Relaxed structures: Fd-3m ZnGa2O4(111) on I41/amd YPO4(110)

2 cells of ZnGa2O4(111) on 2 of YPO4(110), with [1-10] along [001]; the film is strained by +2.3% and −4.8% in the plane and +0.9% along its normal. The learned potential PET-MAD placed the film on the substrate, for up to three pairs of terminations. DFT then relaxed up to 6 Å on each side of the interface, with the rest of the substrate held and the rest of the film rigid, and the same atoms of each slab alone.

The interface (32 Ga, 128 O, 16 P, 16 Y and 16 Zn atoms), relaxed in r2SCAN+rVV10:
208
Lattice="3.1755 5.1166 0 -8.2444 5.1166 0 0 0 53.76" pbc="T T F"
O -1.206 1.251 7.41
O -1.315 3.856 7.399
O -3.741 6.368 7.41
O -3.85 8.972 7.399
P -1.267 2.556 8.203
P -3.801 7.673 8.203
Y -5.393 5.115 8.406
Y 0.317 5.115 8.406
O -2.545 2.28 9.094
O 0.002 2.838 9.105
O -5.079 7.397 9.094
O -2.533 7.955 9.105
O -3.781 4.772 9.922
O 1.929 4.772 9.922
O -7.004 5.463 9.917
O -1.294 5.463 9.917
Y -4.122 2.558 10.733
Y 1.588 2.558 10.733
P -0.001 0.001 10.763
P -2.536 5.117 10.763
O -0.208 1.264 11.611
O -2.325 3.852 11.608
O -2.742 6.381 11.611
O -4.86 8.969 11.608
O -5.175 3.855 12.329
O 0.535 3.855 12.329
O -5.603 6.378 12.329
O 0.107 6.378 12.329
Y -1.267 2.558 13.185
P -5.389 5.117 13.185
P 0.321 5.117 13.185
Y -3.802 7.675 13.185
O -6.617 4.753 14.036
O -0.907 4.753 14.036
O -4.162 5.481 14.036
O 1.548 5.481 14.036
O 0.36 2.194 14.76
O -2.895 2.922 14.76
O -2.174 7.311 14.76
O -5.429 8.039 14.76
Y 0 0 15.611
P -4.122 2.558 15.611
P 1.588 2.558 15.611
Y -2.534 5.117 15.611
O -4.341 3.82 16.462
O 1.369 3.82 16.462
O -6.438 6.413 16.462
O -0.728 6.413 16.462
O -1.049 1.297 17.186
O -1.486 3.82 17.186
O -3.583 6.413 17.186
O -4.02 8.936 17.186
P -1.267 2.558 18.037
Y -5.389 5.117 18.037
Y 0.321 5.117 18.037
P -3.802 7.675 18.037
O -2.495 2.194 18.888
O -0.04 2.922 18.888
O -5.029 7.311 18.888
O -2.574 8.039 18.888
O -3.762 4.753 19.612
O 1.948 4.753 19.612
O -7.017 5.481 19.612
O -1.307 5.481 19.612
P 0 0 20.463
Y -4.122 2.558 20.463
Y 1.588 2.558 20.463
P -2.534 5.117 20.463
O -0.221 1.27 21.305
O -2.309 3.851 21.306
O -2.755 6.38 21.308
O -4.852 8.97 21.313
O -5.155 3.83 22.085
O 0.559 3.879 22.074
O -5.622 6.353 22.068
O 0.086 6.381 22.072
Y -1.254 2.577 22.875
P -5.367 5.1 22.941
P 0.329 5.133 22.943
Y -3.825 7.648 22.885
O -6.606 4.712 23.787
O -0.894 4.753 23.809
O -4.148 5.484 23.788
O 1.567 5.536 23.78
O -3.009 3.024 24.298
O 0.387 2.205 24.38
O -2.292 7.207 24.513
O -5.35 8.068 24.498
P -4.204 2.624 25.165
P -6.637 7.691 25.283
Y -8.172 5.16 25.353
Y -2.425 4.978 25.549
O 1.384 3.912 26.036
O -0.61 6.501 26.037
O -4.418 3.84 26.072
O -6.518 6.45 26.14
O -1.405 3.228 26.743
Ga -2.607 2.025 27.352
Zn 0.263 3.739 27.695
Zn -5.413 3.83 27.977
O -3.764 7.953 28.324
O 0.552 5.64 28.409
O 0.048 0.385 28.473
O -3.77 2.852 28.538
O -2.321 5.36 28.493
O -5.197 5.575 28.487
O 1.561 2.948 28.73
Ga -6.63 6.313 29.443
Ga -3.781 6.365 29.406
Ga -5.064 8.813 29.445
Ga -0.925 6.25 29.59
Ga -2.596 3.833 29.723
Ga -1.206 0.98 29.764
O -2.539 2.064 30.573
O -6.824 4.628 30.638
O -5.106 7.176 30.574
O -1.057 4.595 30.666
O -2.256 6.968 30.729
O 0.207 1.795 30.785
O -3.735 4.731 30.846
O 2.002 4.619 30.866
Zn 0.468 3.59 31.421
Zn -5.327 3.714 31.413
Ga -7.969 5.362 32.008
Ga -2.32 5.442 32.012
Zn -5.066 7.129 32.514
Zn -2.522 2.013 32.615
O -6.624 6.143 33.249
O -0.914 6.143 33.249
O -0.994 1.062 33.284
O -2.336 3.845 33.251
O -3.528 6.179 33.284
O -4.871 8.962 33.251
O -5.196 3.671 33.374
O 0.514 3.671 33.374
Ga 0.378 1.981 34.42
Ga -6.598 4.539 34.421
Ga -3.745 4.538 34.42
Ga -0.888 4.539 34.421
Ga 1.965 4.538 34.42
Ga -2.157 7.097 34.42
O -8.002 5.408 35.466
O -2.292 5.408 35.466
O -3.961 2.899 35.557
O -0.865 2.934 35.591
O 1.749 2.899 35.557
O -5.152 5.234 35.59
O 0.557 5.234 35.59
O -3.399 8.05 35.591
Zn -2.431 1.954 36.26
Zn -4.965 7.071 36.26
Ga -5.226 3.686 36.845
Ga 0.484 3.686 36.845
Zn -8.02 5.42 37.43
Zn -2.31 5.42 37.43
O 0.412 2.14 38.1
O -3.876 4.437 38.098
O 1.834 4.437 38.098
O -6.49 4.474 38.133
O -0.78 4.474 38.133
O -2.123 7.256 38.1
O -2.448 1.965 38.223
O -4.982 7.082 38.223
Ga -3.85 2.834 39.27
Ga -0.997 2.833 39.27
Ga -5.119 5.392 39.269
Ga 0.591 5.392 39.269
Ga -3.531 7.949 39.27
Ga -6.385 7.95 39.27
O -5.254 3.703 40.315
O 0.456 3.703 40.315
O -1.213 1.194 40.407
O -2.404 3.529 40.439
O -6.361 6.345 40.44
O -3.747 6.31 40.407
O -0.651 6.345 40.44
O -4.939 8.645 40.439
Zn -2.212 5.362 41.128
Zn -7.924 5.363 41.173
Ga -2.417 1.945 41.705
Ga -5.007 7.096 41.7
Zn -5.247 3.702 42.251
Zn 0.543 3.652 42.268
O -1.044 2.697 42.905
O -4.975 5.494 42.894
O 0.694 5.498 42.907
O -3.557 7.778 42.891
O -3.715 2.753 43.01
O -6.198 7.837 42.997
O -7.864 5.326 43.093
O -2.136 5.314 43.202
Ga -3.6 6.225 44.016
Ga -2.245 3.541 44.096
Ga -0.596 6.202 44.096
Ga -6.39 6.163 44.218
Ga -4.786 8.749 44.217
Ga -0.95 1.034 44.284
O -2.415 1.944 45.117
O -6.52 4.491 45.115
O -4.862 7.006 45.112
O 0.464 1.753 45.277
O 2.206 4.563 45.276
O -0.818 4.496 45.359
O -3.469 4.524 45.453
O -2.02 6.863 45.452
Zn 0.812 3.484 45.57
Zn -5.072 3.597 45.602
Ga -2.105 5.297 46.324

The strained slab of Fd-3m ZnGa2O4(111) alone (32 Ga, 64 O and 16 Zn atoms), relaxed in r2SCAN+rVV10:
112
Lattice="3.1755 5.1166 0 -8.2444 5.1166 0 0 0 33.6" pbc="T T F"
O -1.129 3.024 6.963
Ga -2.381 2.07 7.655
Zn 0.276 3.662 7.984
Zn -5.438 3.835 8.465
O 0.493 5.617 8.527
O -3.737 2.852 8.657
O -5.229 5.608 8.744
O -3.746 7.943 8.715
O 0.057 0.417 8.896
O -2.344 5.344 8.881
O 1.626 2.967 8.968
Ga -3.792 6.345 9.705
Ga -0.935 6.221 9.811
Ga -6.63 6.346 9.777
Ga -5.044 8.84 9.761
Ga -2.598 3.836 10.005
Ga -1.186 1.002 10.115
O -2.566 2.055 10.796
O -5.121 7.165 10.886
O -6.8 4.629 10.982
O -1.041 4.585 10.977
O -2.213 6.965 11.038
O 0.221 1.822 11.139
O 2.001 4.627 11.193
O -3.738 4.702 11.158
Zn -5.319 3.686 11.746
Zn 0.467 3.615 11.759
Ga -7.945 5.359 12.333
Ga -2.299 5.443 12.307
Zn -5.051 7.119 12.827
Zn -2.51 2.007 12.93
O -0.975 1.054 13.605
O -2.318 3.836 13.571
O -6.606 6.134 13.569
O -0.896 6.134 13.569
O -3.51 6.17 13.605
O -4.853 8.953 13.571
O -5.178 3.662 13.694
O 0.532 3.662 13.694
Ga 0.396 1.972 14.74
Ga -6.58 4.53 14.741
Ga -3.727 4.529 14.741
Ga -0.87 4.53 14.741
Ga 1.983 4.529 14.741
Ga -2.139 7.088 14.74
O -7.984 5.399 15.787
O -2.274 5.399 15.787
O -3.943 2.89 15.878
O -0.847 2.925 15.912
O 1.767 2.89 15.878
O -5.134 5.225 15.91
O 0.576 5.225 15.91
O -3.381 8.042 15.912
Zn -2.413 1.945 16.58
Zn -4.947 7.062 16.58
Ga -5.208 3.677 17.165
Ga 0.502 3.677 17.165
Zn -8.002 5.411 17.75
Zn -2.292 5.411 17.75
O 0.43 2.131 18.42
O -3.858 4.428 18.418
O 1.852 4.428 18.418
O -2.104 7.247 18.42
O -2.429 1.956 18.543
O -6.472 4.465 18.454
O -0.762 4.465 18.454
O -4.964 7.073 18.543
Ga -3.832 2.825 19.59
Ga -0.978 2.824 19.59
Ga -5.1 5.383 19.589
Ga 0.61 5.383 19.589
Ga -6.367 7.942 19.59
Ga -3.513 7.941 19.59
O -5.236 3.694 20.636
O 0.474 3.694 20.636
O -1.195 1.185 20.727
O -3.729 6.301 20.727
O -2.386 3.52 20.759
O -6.343 6.336 20.761
O -0.633 6.336 20.761
O -4.921 8.636 20.759
Zn -2.193 5.353 21.448
Zn -7.906 5.355 21.493
Ga -2.399 1.936 22.025
Ga -4.989 7.088 22.021
Zn 0.561 3.643 22.588
Zn -5.229 3.693 22.571
O -1.026 2.688 23.225
O -4.957 5.485 23.215
O 0.713 5.489 23.228
O -3.538 7.769 23.212
O -3.697 2.744 23.331
O -6.18 7.828 23.317
O -7.846 5.317 23.413
O -2.118 5.306 23.522
Ga -3.582 6.216 24.336
Ga -2.227 3.532 24.416
Ga -0.578 6.193 24.416
Ga -6.372 6.154 24.538
Ga -4.768 8.741 24.538
Ga -0.932 1.025 24.604
O -2.397 1.935 25.438
O -6.502 4.482 25.436
O -4.844 6.997 25.433
O 0.482 1.744 25.597
O 2.224 4.554 25.596
O -0.8 4.487 25.679
O -3.45 4.515 25.774
O -2.002 6.854 25.772
Zn 0.83 3.475 25.89
Zn -5.053 3.588 25.922
Ga -2.087 5.288 26.644
